Relaxed crystal structures

La2O3 (P-3m1), relaxed in PBE0:
{"group": "P-3m1", "cell": {"a": 3.921, "c": 6.137}, "sites": [["La", "2d", "1/3", "2/3", 0.2473], ["O", "2d", "1/3", "2/3", 0.6455], ["O", "1a", 0, 0, 0]]}

Y2O3 (C2/m), relaxed in r2SCAN0:
{"group": "C2/m", "cell": {"a": 13.878, "b": 3.476, "c": 8.578, "beta": 100.15}, "sites": [["Y", "4i", 0.6355, 0, 0.4873], ["Y", "4i", 0.6904, 0, 0.137], ["Y", "4i", 0.967, 0, 0.1866], ["O", "4i", 0.1275, 0, 0.2824], ["O", "4i", 0.8254, 0, 0.0301], ["O", "4i", 0.7932, 0, 0.3768], ["O", "4i", 0.4709, 0, 0.343], ["O", "2b", 0, 0.5, 0]]}

Y2O3 (Ia-3), relaxed in r2SCAN0:
{"group": "Ia-3", "cell": {"a": 10.571}, "sites": [["Y", "8a", 0, 0, 0], ["Y", "24d", 0.2828, 0, 0.25], ["O", "48e", 0.0983, 0.1405, 0.6301]]}
